Relaxed structures: amorphous Si0.8Ba0.2O1.8 on GaN

The learned potential PET-MAD made the insulator by melting and quenching. DFT then relaxed each cell, the stacks only partly.

A periodic stack with two interfaces, and hydrogen caps where the channel is cut (Ba8Ga120H18N120O81Si32), relaxed in r2SCAN:
379
Lattice="9.5674 5.5237 0 -9.5674 5.5237 0 0 0 47.4934" pbc="T T T"
Ga 1.586 2.764 0.011
Ga -9.561 5.521 -0.004
Ga -3.223 5.539 0.015
Ga -1.561 2.8 0.087
Ga 4.763 8.285 0.322
N -3.18 1.836 0.6
N 1.557 4.63 0.621
N 4.816 4.62 0.594
N 3.19 7.31 0.628
N -3.185 7.385 0.64
N -1.578 10.131 0.601
N 1.567 10.102 0.62
N 0.019 1.807 0.662
N -4.854 4.605 0.654
N -1.645 4.627 0.689
N -6.37 7.356 0.66
N 0.013 7.375 0.669
Ga 4.788 4.603 2.549
Ga 0.016 1.832 2.603
Ga -4.796 4.627 2.62
Ga -1.598 4.618 2.607
Ga 1.586 4.611 2.566
Ga 3.168 7.342 2.608
Ga -6.373 7.365 2.579
Ga -3.19 7.377 2.577
Ga 0 7.366 2.585
Ga 6.394 7.351 2.611
Ga -1.589 10.123 2.57
Ga 1.59 10.124 2.573
N 0 0 3.237
N -4.784 2.762 3.237
N -1.595 2.762 3.237
N 1.595 2.762 3.237
N 4.784 2.762 3.237
N -6.378 5.524 3.237
N -3.189 5.524 3.237
N 0 5.524 3.237
N 3.189 5.524 3.237
N 6.378 5.524 3.237
N -1.595 8.286 3.237
N 1.595 8.286 3.237
Ga 0 0 5.194
Ga -4.784 2.762 5.194
Ga -1.595 2.762 5.194
Ga 1.595 2.762 5.194
Ga 4.784 2.762 5.194
Ga -6.378 5.524 5.194
Ga -3.189 5.524 5.194
Ga 0 5.524 5.194
Ga 3.189 5.524 5.194
Ga 6.378 5.524 5.194
Ga -1.595 8.286 5.194
Ga 1.595 8.286 5.194
N -3.189 1.841 5.835
N 0 1.841 5.835
N 3.189 1.841 5.835
N -7.973 4.603 5.835
N -4.784 4.603 5.835
N -1.595 4.603 5.835
N 1.595 4.603 5.835
N 4.784 4.603 5.835
N 7.973 4.603 5.835
N -3.189 7.365 5.835
N 0 7.365 5.835
N 3.189 7.365 5.835
Ga -3.189 1.841 7.791
Ga 0 1.841 7.791
Ga 3.189 1.841 7.791
Ga -7.973 4.603 7.791
Ga -4.784 4.603 7.791
Ga -1.595 4.603 7.791
Ga 1.595 4.603 7.791
Ga 4.784 4.603 7.791
Ga 7.973 4.603 7.791
Ga -3.189 7.365 7.791
Ga 0 7.365 7.791
Ga 3.189 7.365 7.791
N 0 0 8.432
N -4.784 2.762 8.432
N -1.595 2.762 8.432
N 1.595 2.762 8.432
N 4.784 2.762 8.432
N -6.378 5.524 8.432
N -3.189 5.524 8.432
N 0 5.524 8.432
N 3.189 5.524 8.432
N 6.378 5.524 8.432
N -1.595 8.286 8.432
N 1.595 8.286 8.432
Ga 0 0 10.389
Ga -4.784 2.762 10.389
Ga -1.595 2.762 10.389
Ga 1.595 2.762 10.389
Ga 4.784 2.762 10.389
Ga -6.378 5.524 10.389
Ga -3.189 5.524 10.389
Ga 0 5.524 10.389
Ga 3.189 5.524 10.389
Ga 6.378 5.524 10.389
Ga -1.595 8.286 10.389
Ga 1.595 8.286 10.389
N -3.189 1.841 11.029
N 0 1.841 11.029
N 3.189 1.841 11.029
N -7.973 4.603 11.029
N -4.784 4.603 11.029
N -1.595 4.603 11.029
N 1.595 4.603 11.029
N 4.784 4.603 11.029
N 7.973 4.603 11.029
N -3.189 7.365 11.029
N 0 7.365 11.029
N 3.189 7.365 11.029
H -3.189 1.841 12.049
H 0 1.841 12.049
H 3.189 1.841 12.049
H -7.973 4.603 12.049
H -1.595 4.603 12.049
H 4.784 4.603 12.049
H -3.189 7.365 12.049
H 0 7.365 12.049
H 3.189 7.365 12.049
H -3.189 1.841 16.009
H 0 1.841 16.009
H 3.189 1.841 16.009
H -7.973 4.603 16.009
H -1.595 4.603 16.009
H 4.784 4.603 16.009
H -3.189 7.365 16.009
H 0 7.365 16.009
H 3.189 7.365 16.009
N -3.189 1.841 17.029
N 0 1.841 17.029
N 3.189 1.841 17.029
N -7.973 4.603 17.029
N -4.784 4.603 17.029
N -1.595 4.603 17.029
N 1.595 4.603 17.029
N 4.784 4.603 17.029
N 7.973 4.603 17.029
N -3.189 7.365 17.029
N 0 7.365 17.029
N 3.189 7.365 17.029
Ga 0 0 17.669
Ga -4.784 2.762 17.669
Ga -1.595 2.762 17.669
Ga 1.595 2.762 17.669
Ga 4.784 2.762 17.669
Ga -6.378 5.524 17.669
Ga -3.189 5.524 17.669
Ga 0 5.524 17.669
Ga 3.189 5.524 17.669
Ga 6.378 5.524 17.669
Ga -1.595 8.286 17.669
Ga 1.595 8.286 17.669
N 0 0 19.626
N -4.784 2.762 19.626
N -1.595 2.762 19.626
N 1.595 2.762 19.626
N 4.784 2.762 19.626
N -6.378 5.524 19.626
N -3.189 5.524 19.626
N 0 5.524 19.626
N 3.189 5.524 19.626
N 6.378 5.524 19.626
N -1.595 8.286 19.626
N 1.595 8.286 19.626
Ga -3.189 1.841 20.266
Ga 0 1.841 20.266
Ga 3.189 1.841 20.266
Ga -7.973 4.603 20.266
Ga -4.784 4.603 20.266
Ga -1.595 4.603 20.266
Ga 1.595 4.603 20.266
Ga 4.784 4.603 20.266
Ga 7.973 4.603 20.266
Ga -3.189 7.365 20.266
Ga 0 7.365 20.266
Ga 3.189 7.365 20.266
N -3.189 1.841 22.223
N 0 1.841 22.223
N 3.189 1.841 22.223
N -7.973 4.603 22.223
N -4.784 4.603 22.223
N -1.595 4.603 22.223
N 1.595 4.603 22.223
N 4.784 4.603 22.223
N 7.973 4.603 22.223
N -3.189 7.365 22.223
N 0 7.365 22.223
N 3.189 7.365 22.223
Ga 0 0 22.863
Ga -4.784 2.762 22.863
Ga -1.595 2.762 22.863
Ga 1.595 2.762 22.863
Ga 4.784 2.762 22.863
Ga -6.378 5.524 22.863
Ga -3.189 5.524 22.863
Ga 0 5.524 22.863
Ga 3.189 5.524 22.863
Ga 6.378 5.524 22.863
Ga -1.595 8.286 22.863
Ga 1.595 8.286 22.863
N 0 0 24.82
N -4.784 2.762 24.82
N -1.595 2.762 24.82
N 1.595 2.762 24.82
N 4.784 2.762 24.82
N -6.378 5.524 24.82
N -3.189 5.524 24.82
N 0 5.524 24.82
N 3.189 5.524 24.82
N 6.378 5.524 24.82
N -1.595 8.286 24.82
N 1.595 8.286 24.82
Ga 1.592 4.613 25.45
Ga -0.015 7.348 25.419
Ga -6.375 7.365 25.422
Ga -3.181 7.357 25.438
Ga -3.181 1.84 25.47
Ga -0.015 1.843 25.513
Ga -4.773 4.607 25.476
Ga -1.593 4.597 25.511
Ga 4.787 4.618 25.48
Ga 7.977 4.617 25.504
Ga 3.184 7.363 25.467
Ga 1.591 10.127 25.461
N -0.064 7.292 27.312
N -7.948 4.596 27.435
N 1.597 4.607 27.364
N -6.349 7.351 27.373
N -3.176 7.351 27.358
N 3.153 7.361 27.417
N 6.373 7.361 27.379
N -0.013 1.855 27.512
N -4.765 4.628 27.472
N -1.602 4.578 27.492
N 4.792 4.612 27.468
N 8.012 4.65 27.477
Ga -4.736 8.284 27.909
Ga 1.612 2.791 27.982
Ga -6.366 5.531 27.962
Ga 1.513 8.231 27.967
Ga -1.559 8.298 28.015
Ga 4.761 8.267 28.021
Ga -3.156 5.542 28.125
Ga 0.012 5.496 28.091
Ga 3.167 5.518 28.091
Ga -1.657 2.747 28.182
Ga -9.519 5.529 28.173
Ga 6.389 5.549 28.158
O 0.645 8.135 29.562
O 2.161 2.873 29.723
O -2.143 8.476 29.731
O 4.851 8.242 29.815
O 0.22 5.228 29.914
O 2.935 5.545 29.888
O 6.203 5.903 29.942
O -4.691 7.945 29.939
O -2.054 2.677 30.018
O -9.068 5.584 29.965
O -3.034 5.916 29.968
O -6.472 6.018 30.185
Si 3.328 2.13 30.485
Si -3.098 7.449 30.458
Si 6.089 7.436 30.465
Si 1.6 5.452 30.762
Si -7.818 5.295 30.913
Si 1.013 8.205 31.105
O 2.201 9.299 31.167
O 1.48 6.796 31.682
O 3.34 2.512 32.024
O 1.533 4.359 31.963
O -0.261 8.69 32.012
O -3.65 2.114 32.08
O -2.783 7.595 32.069
Ba -1.313 3.947 32.356
O -8.008 5.81 32.42
Si -1.446 8.111 32.909
Si 2.308 3.352 32.962
O 0.977 2.507 33.447
O -0.798 0.543 33.596
Si 0.767 0.907 33.653
O -1.032 6.765 33.745
Si 5.676 7.319 33.686
O 6.163 5.761 33.847
O -1.901 9.178 34.039
O 3.089 4.157 34.101
O 4.091 7.281 34.173
O -2.909 2.822 34.431
Si 7.578 5.263 34.436
O -5.907 7.021 34.367
O -0.153 4.581 34.791
O 1.399 6.904 34.822
Si -0.039 6.144 34.97
O -8.285 6.156 35.177
Ba -3.601 7.005 35.221
Si 2.953 7.034 35.328
Si -6.819 6.778 35.619
Si 3.526 4.07 35.676
O 7.774 5.557 35.983
O 4.999 3.693 36.136
O 3.217 5.629 36.163
O 2.986 8.403 36.233
Ba -0.967 2.585 36.306
O 2.551 2.791 36.328
O -0.793 6.589 36.366
O -6.055 5.626 36.517
Si -6.063 4.104 37.156
O -4.561 3.732 37.597
O -2.188 4.765 37.71
Si -1.637 6.341 37.758
O -2.835 7.39 37.765
Ba 6.79 4.449 37.993
O 0.996 1.038 38.313
O -7.026 4.291 38.44
Si -3.365 4.051 38.675
O -0.085 9.509 38.682
Si -8.391 5.103 38.853
O -2.733 2.56 39.075
O -0.732 6.475 39.071
Ba 2.546 2.955 39.202
O 1.667 5.245 39.322
O -3.842 4.92 39.895
Si 0.56 6.11 40.016
Si 0.175 9.016 40.268
O 0.984 7.648 40.483
O 1.173 10.311 40.52
Si -2.545 2.097 40.689
O 7.658 6.072 40.697
O -1.237 9.053 41.033
O -1.344 3.084 41.169
O -0.098 5.385 41.325
O 5.861 4.239 41.387
Ba -3.426 7.037 41.411
O -6.148 7.302 41.378
O 5.655 7.651 41.48
O 1.26 3.12 41.627
Ba -5.858 4.036 41.634
Si 7.351 4.735 41.613
Si -0.157 3.88 41.905
Si 2.428 2.321 42.501
O 7.732 4.796 43.214
O -4.582 5.603 43.194
O 2.868 7.603 43.224
Ba 4.682 5.934 43.281
O 1.645 1.228 43.425
O 3.118 3.458 43.491
O -0.394 3.936 43.491
O -1.656 1.659 43.746
O 1.511 9.742 43.673
O 0.222 7.444 43.77
O -2.221 6.453 43.856
Si 1.662 8.14 44.113
O -2.929 3.874 44.248
Si -3.469 5.428 44.305
Si -1.496 3.158 44.381
Si -8.064 5.587 44.534
Si 7.987 5.758 44.51
Si -0.968 7.001 44.782
Si 3.154 3.562 45.139
O -0.072 0.084 45.287
O 4.532 2.886 45.647
O 3.243 5.162 45.565
O 6.787 5.641 45.581
O 1.817 2.899 45.721
O -6.999 5.615 45.699
O -0.524 5.783 45.743
O 1.922 8.091 45.706
O -1.437 8.289 45.659
O -3.858 5.703 45.836
O -1.053 2.918 45.879
Ga 3.179 5.476 47.398
Ga 6.413 5.501 47.405
Ga -6.432 5.552 47.427
Ga -4.774 8.26 47.439
Ga -0.054 5.543 47.47
Ga -1.577 8.268 47.468
Ga 1.587 8.258 47.463

A periodic stack with two interfaces, and hydrogen caps where the channel is cut (Ba8Ga120H18N120O81Si32), relaxed in r2SCAN:
379
Lattice="9.5674 5.5237 0 -9.5674 5.5237 0 0 0 49.2938" pbc="T T T"
Ga 4.79 2.805 0.028
Ga -3.147 5.577 0.006
Ga 0.009 5.591 0.02
Ga 1.643 8.275 0.048
Ga -9.531 5.506 0.066
Ga 6.381 5.546 0.062
Ga -1.594 8.357 0.124
N 3.164 1.862 0.544
N 0.025 1.847 0.6
N -3.158 1.879 0.603
N -7.895 4.617 0.613
N -1.571 4.603 0.625
N -4.734 4.655 0.633
N 1.612 4.675 0.609
N 4.796 4.625 0.718
N 7.981 4.646 0.696
N -3.178 7.42 0.671
N 0.001 7.435 0.683
N 3.249 7.39 0.678
Ga 3.18 1.841 2.549
Ga 0.002 1.848 2.571
Ga -3.185 1.851 2.573
Ga -7.954 4.603 2.578
Ga -4.779 4.611 2.58
Ga -1.594 4.599 2.576
Ga 1.602 4.615 2.571
Ga 4.782 4.607 2.617
Ga 7.969 4.61 2.631
Ga -3.193 7.372 2.613
Ga 0.003 7.373 2.619
Ga 3.203 7.362 2.6
N 0 0 3.237
N -4.784 2.762 3.237
N -1.595 2.762 3.237
N 1.595 2.762 3.237
N 4.784 2.762 3.237
N -6.378 5.524 3.237
N -3.189 5.524 3.237
N 0 5.524 3.237
N 3.189 5.524 3.237
N 6.378 5.524 3.237
N -1.595 8.286 3.237
N 1.595 8.286 3.237
Ga 0 0 5.194
Ga -4.784 2.762 5.194
Ga -1.595 2.762 5.194
Ga 1.595 2.762 5.194
Ga 4.784 2.762 5.194
Ga -6.378 5.524 5.194
Ga -3.189 5.524 5.194
Ga 0 5.524 5.194
Ga 3.189 5.524 5.194
Ga 6.378 5.524 5.194
Ga -1.595 8.286 5.194
Ga 1.595 8.286 5.194
N -3.189 1.841 5.835
N 0 1.841 5.835
N 3.189 1.841 5.835
N -7.973 4.603 5.835
N -4.784 4.603 5.835
N -1.595 4.603 5.835
N 1.595 4.603 5.835
N 4.784 4.603 5.835
N 7.973 4.603 5.835
N -3.189 7.365 5.835
N 0 7.365 5.835
N 3.189 7.365 5.835
Ga -3.189 1.841 7.792
Ga 0 1.841 7.792
Ga 3.189 1.841 7.792
Ga -7.973 4.603 7.792
Ga -4.784 4.603 7.792
Ga -1.595 4.603 7.792
Ga 1.595 4.603 7.792
Ga 4.784 4.603 7.792
Ga 7.973 4.603 7.792
Ga -3.189 7.365 7.792
Ga 0 7.365 7.792
Ga 3.189 7.365 7.792
N 0 0 8.432
N -4.784 2.762 8.432
N -1.595 2.762 8.432
N 1.595 2.762 8.432
N 4.784 2.762 8.432
N -6.378 5.524 8.432
N -3.189 5.524 8.432
N 0 5.524 8.432
N 3.189 5.524 8.432
N 6.378 5.524 8.432
N -1.595 8.286 8.432
N 1.595 8.286 8.432
Ga 0 0 10.389
Ga -4.784 2.762 10.389
Ga -1.595 2.762 10.389
Ga 1.595 2.762 10.389
Ga 4.784 2.762 10.389
Ga -6.378 5.524 10.389
Ga -3.189 5.524 10.389
Ga 0 5.524 10.389
Ga 3.189 5.524 10.389
Ga 6.378 5.524 10.389
Ga -1.595 8.286 10.389
Ga 1.595 8.286 10.389
N -3.189 1.841 11.029
N 0 1.841 11.029
N 3.189 1.841 11.029
N -7.973 4.603 11.029
N -4.784 4.603 11.029
N -1.595 4.603 11.029
N 1.595 4.603 11.029
N 4.784 4.603 11.029
N 7.973 4.603 11.029
N -3.189 7.365 11.029
N 0 7.365 11.029
N 3.189 7.365 11.029
H -3.189 1.841 12.049
H 0 1.841 12.049
H 3.189 1.841 12.049
H -7.973 4.603 12.049
H -1.595 4.603 12.049
H 4.784 4.603 12.049
H -3.189 7.365 12.049
H 0 7.365 12.049
H 3.189 7.365 12.049
H -3.189 1.841 16.009
H 0 1.841 16.009
H 3.189 1.841 16.009
H -7.973 4.603 16.009
H -1.595 4.603 16.009
H 4.784 4.603 16.009
H -3.189 7.365 16.009
H 0 7.365 16.009
H 3.189 7.365 16.009
N -3.189 1.841 17.029
N 0 1.841 17.029
N 3.189 1.841 17.029
N -7.973 4.603 17.029
N -4.784 4.603 17.029
N -1.595 4.603 17.029
N 1.595 4.603 17.029
N 4.784 4.603 17.029
N 7.973 4.603 17.029
N -3.189 7.365 17.029
N 0 7.365 17.029
N 3.189 7.365 17.029
Ga 0 0 17.669
Ga -4.784 2.762 17.669
Ga -1.595 2.762 17.669
Ga 1.595 2.762 17.669
Ga 4.784 2.762 17.669
Ga -6.378 5.524 17.669
Ga -3.189 5.524 17.669
Ga 0 5.524 17.669
Ga 3.189 5.524 17.669
Ga 6.378 5.524 17.669
Ga -1.595 8.286 17.669
Ga 1.595 8.286 17.669
N 0 0 19.626
N -4.784 2.762 19.626
N -1.595 2.762 19.626
N 1.595 2.762 19.626
N 4.784 2.762 19.626
N -6.378 5.524 19.626
N -3.189 5.524 19.626
N 0 5.524 19.626
N 3.189 5.524 19.626
N 6.378 5.524 19.626
N -1.595 8.286 19.626
N 1.595 8.286 19.626
Ga -3.189 1.841 20.266
Ga 0 1.841 20.266
Ga 3.189 1.841 20.266
Ga -7.973 4.603 20.266
Ga -4.784 4.603 20.266
Ga -1.595 4.603 20.266
Ga 1.595 4.603 20.266
Ga 4.784 4.603 20.266
Ga 7.973 4.603 20.266
Ga -3.189 7.365 20.266
Ga 0 7.365 20.266
Ga 3.189 7.365 20.266
N -3.189 1.841 22.223
N 0 1.841 22.223
N 3.189 1.841 22.223
N -7.973 4.603 22.223
N -4.784 4.603 22.223
N -1.595 4.603 22.223
N 1.595 4.603 22.223
N 4.784 4.603 22.223
N 7.973 4.603 22.223
N -3.189 7.365 22.223
N 0 7.365 22.223
N 3.189 7.365 22.223
Ga 0 0 22.863
Ga -4.784 2.762 22.863
Ga -1.595 2.762 22.863
Ga 1.595 2.762 22.863
Ga 4.784 2.762 22.863
Ga -6.378 5.524 22.863
Ga -3.189 5.524 22.863
Ga 0 5.524 22.863
Ga 3.189 5.524 22.863
Ga 6.378 5.524 22.863
Ga -1.595 8.286 22.863
Ga 1.595 8.286 22.863
N 0 0 24.82
N -4.784 2.762 24.82
N -1.595 2.762 24.82
N 1.595 2.762 24.82
N 4.784 2.762 24.82
N -6.378 5.524 24.82
N -3.189 5.524 24.82
N 0 5.524 24.82
N 3.189 5.524 24.82
N 6.378 5.524 24.82
N -1.595 8.286 24.82
N 1.595 8.286 24.82
Ga -1.589 4.596 25.443
Ga 1.592 4.607 25.421
Ga 4.787 4.601 25.429
Ga 3.186 7.357 25.38
Ga -0.013 1.835 25.473
Ga -7.985 4.614 25.547
Ga -4.788 4.601 25.471
Ga -6.389 7.353 25.458
Ga -3.181 7.365 25.465
Ga 0.029 7.368 25.519
Ga 6.345 7.352 25.483
Ga -1.593 10.122 25.529
N 3.167 7.251 27.237
N 4.771 4.526 27.349
N 1.575 4.588 27.344
N -0.076 1.838 27.414
N -4.786 4.584 27.413
N -1.577 4.572 27.379
N -6.432 7.321 27.403
N -3.176 7.345 27.433
N 6.236 7.293 27.435
N 0.106 7.352 27.537
N -1.611 10.074 27.546
N -8.027 4.637 27.583
Ga 3.178 5.48 27.917
Ga -4.822 8.22 27.915
Ga -1.722 2.727 28.01
Ga 1.541 2.756 27.973
Ga -3.186 5.472 28.006
Ga 0.023 5.464 28.008
Ga 6.309 5.448 28.113
Ga -1.547 8.202 28.146
Ga 4.598 8.262 28.065
Ga -6.356 5.478 28.178
Ga 1.845 8.3 28.163
Ga -0.093 0.077 28.251
O 3.295 8.566 29.438
O -2.236 2.582 29.744
O 1.431 3.18 29.721
O 3.368 5.413 29.749
O -2.839 5.489 29.782
O 4.477 2.856 29.864
O 5.969 4.976 29.937
O -5.967 5.88 29.917
O -0.55 0.499 30.032
O -1.361 7.695 29.968
O -0.168 5.251 30.114
Si 4.495 4.48 30.389
Si -1.587 6.161 30.506
Si -1.392 1.716 30.832
Si 0.615 3.891 30.879
Si -5.523 7.045 30.877
O -0.419 2.854 31.526
O 2.865 2.091 31.812
O -4.248 6.825 31.82
O 7.217 6.624 31.939
Ba 4.772 7.901 31.922
O 4.218 4.338 31.994
Ba -1.819 9.692 31.992
O 1.589 4.377 32.099
O -1.795 6.115 32.099
Si 2.889 3.516 32.59
Si -3.311 5.854 32.77
O -3.766 4.361 32.909
O 2.816 7.289 33.801
O -2.999 9.27 34.043
O 2.93 3.186 34.157
O -3.196 6.574 34.225
O -6.048 5.977 34.863
Si 1.949 7.096 35.048
Si -3.268 8.053 34.975
O 0.354 7.079 35.091
Si 3.358 1.974 35.218
O -4.718 8.004 35.781
O -2.114 7.768 36.107
O 2.173 2.082 36.393
Ba -4.135 5.191 36.4
Si -0.563 7.517 36.447
O 2.616 6.922 36.486
O 0.128 8.993 36.743
O -0.383 6.481 37.62
Si 2.004 1.352 37.817
O -8.471 5.519 38.051
Si 2.712 6.953 38.126
Si 0.7 9.432 38.18
O -6.107 6.316 38.273
O 4.231 7.364 38.52
O -3.3 3.698 38.617
O 2.428 5.383 38.613
O 1.815 8.273 38.604
O -3.618 6.871 38.669
O 1.5 2.627 38.797
O 3.972 3.137 39.26
Si 2.522 3.876 39.309
Si -5.049 7.105 39.263
O -0.489 9.384 39.278
Si -4.349 2.818 39.41
Ba -1.629 5.95 39.664
O -5.354 3.745 40.302
O 6.018 7.342 40.47
O 7.113 5.075 40.6
O -5.255 6.392 40.749
Si -1.292 9.432 40.681
O 2.051 4.105 40.856
O 4.395 5.206 40.96
Ba -0.762 1.779 41.111
O -1.815 8.06 41.233
Si 5.816 5.916 41.265
Si -5.597 4.92 41.364
O -0.202 10.176 41.713
O -7.174 4.865 41.767
Si 3.175 4.681 41.956
O 2.536 6.064 42.551
Si 1.134 9.841 42.603
O -4.706 4.595 42.676
O 6.034 6.022 42.819
O 1.181 8.263 42.919
O 3.583 3.59 43.009
O 0.056 5.832 43.346
Ba -3.283 8.908 43.432
O -1.034 1.502 43.498
Si 1.417 6.74 43.468
O -2.348 4.814 43.653
O -8.571 5.292 43.899
Si -3.934 5.22 43.974
O -4.304 6.735 44.191
Si -0.251 0.615 44.54
Si -1.004 5.274 44.451
O 1.855 6.757 45.028
Ba 6.08 7.053 45.184
Ba 3.225 2.353 45.348
O -0.356 4.077 45.33
O -4.27 4.364 45.327
O 8.279 5.05 45.313
O -1.494 6.558 45.331
O 5.024 4.568 45.387
O 0.411 1.61 45.647
O 3.002 8.993 45.609
O 0.368 8.729 45.666
Si 1.781 8.024 46.057
Si -0.062 2.949 46.505
Si -5.384 4.14 46.522
Si -0.675 9.595 46.528
Si -1.601 6.641 46.945
Si 4.926 4.607 46.977
O -5.988 5.412 47.334
O -1.569 8.35 47.309
O -1.409 2.695 47.355
O 1.263 3.18 47.407
O -4.687 3.02 47.457
O 4.753 3.057 47.503
O 6.303 5.329 47.531
O 3.644 5.471 47.49
O -0.309 5.93 47.549
O -2.956 6.027 47.52
O 1.829 7.78 47.613
O -0.031 10.539 47.608
Ga -1.569 2.772 49.221
Ga 1.573 2.847 49.226
Ga -6.31 5.536 49.194
Ga -4.759 2.802 49.287
Ga 3.24 5.575 49.264
